Relaxed point defects in Hg2BeTe3 (Cmc21)

Each is one defect in a periodic cell, named by the atoms that it adds and removes. Nearby atoms may have rearranged, and its site needn't be the most stable one. Unless it was free, the lattice is the bulk crystal's, which may come from another functional.

One interstitial Ar atom (ArBe12Hg24Te36), relaxed in r2SCAN+rVV10 with the lattice free:
73
Lattice="-13.1706 0.0051 -0.0213 -0.0234 0.0159 -14.4135 19.7252 -11.4267 -21.5757" pbc="T T T"
Te 13.145 -10.386 -33.579
Te 8.545 -9.997 -33.183
Te 4.621 -10.167 -33.015
Te 6.577 -8.578 -29.958
Te 11.15 -8.999 -29.588
Te 15.136 -9.04 -29.563
Be 13.125 -10.214 -28.839
Hg 4.507 -10.08 -28.776
Hg 8.657 -10.104 -28.788
Te 13.104 -10.41 -26.365
Te 6.554 -6.604 -26.365
Te 8.51 -10.012 -25.972
Te 4.516 -9.897 -25.962
Te -2.009 -6.194 -25.997
Te 1.999 -6.139 -25.957
Hg 11.002 -8.919 -25.194
Be 6.547 -8.783 -25.217
Hg 15.088 -8.829 -25.137
Te -0.164 -4.704 -22.816
Te 6.564 -8.591 -22.737
Te 15.141 -9.182 -22.377
Te 11.153 -8.979 -22.374
Te 4.484 -5.174 -22.4
Te 8.514 -5.158 -22.427
Be 13.105 -10.239 -21.664
Hg 1.58 -6.5 -21.683
Be 6.547 -6.321 -21.652
Hg 8.686 -10.085 -21.596
Hg -2.222 -6.262 -21.568
Hg 18.061 -10.519 -21.382
Ar 4.142 -7.675 -20.408
Te 6.748 -6.529 -19.106
Te -0.018 -2.775 -19.142
Te -1.995 -6.176 -18.764
Te 1.893 -6.113 -18.797
Te -8.587 -2.371 -18.837
Te -4.617 -2.318 -18.774
Hg 11.068 -8.921 -17.997
Hg 15.225 -8.855 -17.964
Be 6.6 -8.783 -18.026
Hg 4.532 -5.103 -18.031
Be -0.045 -4.949 -18
Hg -4.415 -4.986 -17.91
Te -6.692 -0.987 -15.592
Te 0.006 -4.838 -15.536
Te -2.047 -1.568 -15.281
Te 4.564 -5.248 -15.196
Te 1.923 -1.385 -15.177
Te 8.549 -5.181 -15.104
Be -0.033 -2.661 -14.461
Be 6.564 -6.42 -14.431
Hg -2.118 -6.306 -14.393
Hg 4.401 -2.549 -14.429
Hg -4.631 -2.443 -14.365
Hg 2.073 -6.366 -14.343
Te 0.009 -2.816 -11.978
Te -4.607 -2.356 -11.565
Te -8.573 -2.337 -11.636
Be -0.001 -4.991 -10.879
Be -6.597 -1.129 -10.864
Hg 8.679 -5.099 -10.848
Hg 2.084 -1.29 -10.782
Hg 4.596 -5.016 -10.746
Hg -2.057 -1.46 -10.657
Te -6.605 -0.955 -8.386
Te 1.969 -1.391 -7.97
Te -2.011 -1.404 -7.871
Hg -8.675 -2.513 -7.26
Be -0.001 -2.591 -7.196
Hg -4.571 -2.488 -7.168
Be -6.607 -1.16 -3.657
Hg -2.06 -1.173 -3.702
Hg 2.127 -1.307 -3.576
